Relaxed surfaces of Dy3Mg8 (R-3m)

Miller indices refer to the conventional cell with roughly a = 5.2 Å, c = 35.4 Å. A slab's termination, or an adsorbate's site, needn't be the most stable one. Unless it was free, the lattice is the bulk crystal's, which may come from another functional.

A (0 1 -1 11) slab (9 Dy and 24 Mg atoms), relaxed in RPBE:
33
Lattice="5.2539 0 0 2.6269 20.4862 0 0 0 20.9593" pbc="T T F"
Mg 5.252 18.327 7.458
Dy 2.625 12.978 7.639
Mg 5.253 7.553 7.741
Mg 5.252 11.11 7.75
Mg 5.253 3.733 7.753
Mg 5.253 14.88 7.817
Dy 2.626 20.405 7.843
Dy 2.625 5.654 7.943
Mg 2.626 9.289 8.069
Mg 2.626 16.801 8.084
Mg 2.625 2.161 8.189
Mg 5.254 20.308 10.103
Mg 2.628 14.739 10.292
Mg 2.627 11.28 10.372
Dy 5.255 16.795 10.438
Dy 5.253 1.945 10.521
Mg 5.253 5.717 10.473
Dy 5.254 9.37 10.48
Mg 5.254 13.023 10.486
Mg 2.627 7.46 10.588
Mg 2.625 4.001 10.667
Mg 2.627 18.919 10.856
Mg 2.629 16.579 12.77
Mg 2.628 1.94 12.875
Mg 2.628 9.452 12.891
Dy 2.628 13.086 13.017
Mg 5.255 3.86 13.142
Dy 5.255 18.821 13.116
Mg 5.256 7.63 13.21
Mg 5.255 11.187 13.219
Mg 5.255 15.007 13.207
Dy 2.629 5.762 13.321
Mg 5.255 0.413 13.502

A (0 1 -1 11) slab with N added as an adsorbate (9 Dy, 24 Mg and 1 N atoms), relaxed in RPBE with the first 21 atoms held:
34
Lattice="5.2539 0 0 2.6269 20.4862 0 0 0 20.9593" pbc="T T F"
Mg 5.252 18.327 6.208
Dy 2.625 12.978 6.389
Mg 5.253 3.733 6.503
Mg 5.253 7.553 6.491
Mg 5.252 11.11 6.5
Mg 5.253 14.88 6.567
Dy 2.626 20.405 6.593
Dy 2.625 5.654 6.693
Mg 2.626 9.289 6.819
Mg 2.626 16.801 6.834
Mg 2.625 2.161 6.939
Mg 5.254 20.308 8.853
Mg 2.628 14.739 9.042
Mg 2.627 11.28 9.122
Mg 5.253 5.717 9.223
Dy 5.254 9.37 9.23
Mg 5.254 13.023 9.236
Dy 5.255 16.795 9.188
Dy 5.253 1.945 9.271
Mg 2.627 7.46 9.338
Mg 2.625 4.001 9.417
Mg 2.654 18.978 9.573
N 5.658 16.911 11.353
Mg 2.471 16.527 11.541
Mg 2.586 9.425 11.643
Mg 2.566 2.03 11.651
Dy 2.576 12.973 11.751
Mg 5.201 3.884 11.897
Mg 5.127 14.939 11.905
Mg 5.209 7.613 11.956
Mg 5.203 11.123 11.99
Dy 5.192 18.854 11.979
Dy 2.578 5.772 12.066
Mg 5.173 0.518 12.265

A (0 1 -1 11) slab with N added as an adsorbate (9 Dy, 24 Mg and 1 N atoms), relaxed in RPBE with the first 21 atoms held:
34
Lattice="5.2539 0 0 2.6269 20.4862 0 0 0 20.9593" pbc="T T F"
Mg 5.252 18.327 6.208
Dy 2.625 12.978 6.389
Mg 5.253 3.733 6.503
Mg 5.253 7.553 6.491
Mg 5.252 11.11 6.5
Mg 5.253 14.88 6.567
Dy 2.626 20.405 6.593
Dy 2.625 5.654 6.693
Mg 2.626 9.289 6.819
Mg 2.626 16.801 6.834
Mg 2.625 2.161 6.939
Mg 5.254 20.308 8.853
Mg 2.628 14.739 9.042
Mg 2.627 11.28 9.122
Mg 5.253 5.717 9.223
Dy 5.254 9.37 9.23
Mg 5.254 13.023 9.236
Dy 5.255 16.795 9.188
Dy 5.253 1.945 9.271
Mg 2.627 7.46 9.338
Mg 2.625 4.001 9.417
Mg 2.619 18.929 9.61
Mg 2.603 16.574 11.517
Mg 2.578 1.86 11.555
Mg 2.561 9.503 11.618
Dy 2.59 13.077 11.749
Mg 5.119 3.779 11.88
Mg 5.105 7.699 11.937
Mg 5.222 15.001 11.941
Dy 5.224 18.808 11.871
Mg 5.207 11.187 11.978
Mg 5.211 0.392 12.24
Dy 2.328 5.77 12.153
N 5.461 5.73 12.376

A (0 1 -1 11) slab with N added as an adsorbate (9 Dy, 24 Mg and 1 N atoms), relaxed in RPBE with the first 21 atoms held:
34
Lattice="5.2539 0 0 2.6269 20.4862 0 0 0 20.9593" pbc="T T F"
Mg 5.252 18.327 6.208
Dy 2.625 12.978 6.389
Mg 5.253 3.733 6.503
Mg 5.253 7.553 6.491
Mg 5.252 11.11 6.5
Mg 5.253 14.88 6.567
Dy 2.626 20.405 6.593
Dy 2.625 5.654 6.693
Mg 2.626 9.289 6.819
Mg 2.626 16.801 6.834
Mg 2.625 2.161 6.939
Mg 5.254 20.308 8.853
Mg 2.628 14.739 9.042
Mg 2.627 11.28 9.122
Mg 5.253 5.717 9.223
Dy 5.254 9.37 9.23
Mg 5.254 13.023 9.236
Dy 5.255 16.795 9.188
Dy 5.253 1.945 9.271
Mg 2.627 7.46 9.338
Mg 2.625 4.001 9.417
Mg 2.641 18.94 9.73
Mg 2.635 1.946 11.613
Mg 2.632 9.45 11.643
Mg 2.66 16.646 11.677
Dy 2.636 13.086 11.751
Mg 5.26 3.83 11.912
Mg 5.27 14.961 11.919
N 7.616 18.752 11.926
Dy 2.632 5.775 12.048
Mg 5.26 7.655 11.971
Mg 5.263 11.194 11.954
Dy 5.436 18.784 11.998
Mg 0.048 0.322 12.177
